Relaxed surfaces of ScAl2 (Cmmm)

Miller indices refer to the conventional cell with roughly a = 4.1 Å, b = 12.9 Å, c = 4.1 Å. A slab's termination, or an adsorbate's site, needn't be the most stable one. Unless it was free, the lattice is the bulk crystal's, which may come from another functional.

A (010) slab (12 Al and 6 Sc atoms), relaxed in r2SCAN:
18
Lattice="4.1288 0 0 0 4.1575 0 0 0 31.8031" pbc="T T F"
Sc 2.064 0 7.526
Al 0 2.079 7.602
Al 0 0 9.54
Al 2.064 2.079 9.555
Sc 2.064 0 11.561
Al 0 2.079 11.743
Al 2.064 2.079 13.753
Sc 0 0 13.94
Al 2.064 0 15.902
Al 0 2.079 15.902
Sc 0 0 17.863
Al 2.064 2.079 18.05
Al 0 2.079 20.06
Sc 2.064 0 20.242
Al 2.064 2.079 22.248
Al 0 0 22.263
Al 0 2.079 24.201
Sc 2.064 0 24.277

A (131) slab (20 Al and 10 Sc atoms), relaxed in r2SCAN:
30
Lattice="5.8593 0 0 -1.4952 7.6835 0 0 0 24.6639" pbc="T T F"
Sc 4.307 4.153 7.442
Al -0.087 1.639 7.531
Al 3.002 1.607 7.479
Al 1.337 4.271 7.525
Al 2.917 6.867 7.485
Sc -0.031 6.855 7.606
Al 2.952 0.005 9.909
Al 5.845 0.013 9.919
Sc 1.486 2.45 9.855
Al 4.403 2.571 9.927
Al -0.019 5.078 9.891
Sc 2.911 5.226 10.007
Sc 4.405 0.769 12.272
Al 1.473 0.905 12.349
Al 2.932 3.428 12.315
Al 1.455 6.008 12.332
Al 4.384 6.008 12.332
Sc 0 3.564 12.392
Al 0.002 1.761 14.737
Al 4.419 4.32 14.745
Sc -0.002 6.79 14.657
Sc 2.919 1.882 14.809
Al 1.453 4.327 14.755
Al 2.928 6.938 14.773
Al 3.067 0.062 17.139
Al 4.492 2.694 17.133
Sc 2.94 5.161 17.058
Sc 0.098 0.179 17.222
Al 1.403 2.725 17.185
Al -0.008 5.149 17.179

A (151) slab (24 Al and 12 Sc atoms), relaxed in r2SCAN:
36
Lattice="5.8593 0 0 1.4142 9.6626 0 0 0 25.8011" pbc="T T F"
Sc 2.874 9.376 7.631
Al 5.782 9.603 7.554
Al 2.915 2.197 8.055
Al 5.815 2.158 8.139
Sc 4.301 4.63 8.624
Al 1.353 4.695 8.778
Al 2.909 7.151 9.438
Sc 5.831 7.268 9.386
Al 2.967 0.009 10.036
Al 1.412 9.645 10.038
Sc 1.478 2.374 10.624
Al 4.402 2.494 10.673
Al 5.831 4.933 11.232
Sc 2.902 5.029 11.41
Al 1.416 7.422 11.935
Al 4.378 7.423 11.923
Sc 4.408 0.163 12.502
Al 1.463 0.241 12.587
Al 2.941 2.76 13.214
Sc 5.856 2.838 13.299
Al 1.441 5.24 13.878
Al 4.403 5.242 13.866
Sc 2.916 7.634 14.391
Al 5.847 7.73 14.569
Al 5.862 0.507 15.128
Sc 2.927 0.627 15.177
Al 1.437 2.992 15.765
Al 4.407 3.018 15.763
Sc 5.847 5.395 16.415
Al 2.91 5.513 16.363
Al 4.466 7.968 17.023
Sc 1.518 8.033 17.177
Al 1.49 0.804 17.746
Al 4.449 0.843 17.662
Al 5.897 3.06 18.248
Sc 2.944 3.287 18.17

A (100) slab (20 Al and 10 Sc atoms), relaxed in r2SCAN:
30
Lattice="4.1575 0 0 0 12.6056 0 0 0 23.1576" pbc="T T F"
Sc 0 4.235 7.369
Sc 0 8.371 7.369
Al 0 0 7.487
Al 2.079 6.303 7.543
Al 2.079 2.004 7.57
Al 2.079 10.601 7.57
Al 2.079 4.19 9.445
Al 0 6.303 9.444
Al 2.079 8.416 9.445
Al 2.079 0 9.519
Sc 0 1.984 9.578
Sc 0 10.621 9.578
Al 0 0 11.579
Al 2.079 2.17 11.579
Sc 0 4.37 11.579
Al 2.079 6.303 11.579
Sc 0 8.236 11.579
Al 2.079 10.435 11.579
Al 2.079 0 13.639
Sc 0 1.984 13.58
Sc 0 10.621 13.58
Al 2.079 4.19 13.713
Al 0 6.303 13.714
Al 2.079 8.416 13.713
Al 2.079 2.004 15.588
Al 2.079 6.303 15.614
Al 2.079 10.601 15.588
Al 0 0 15.671
Sc 0 4.235 15.788
Sc 0 8.371 15.788
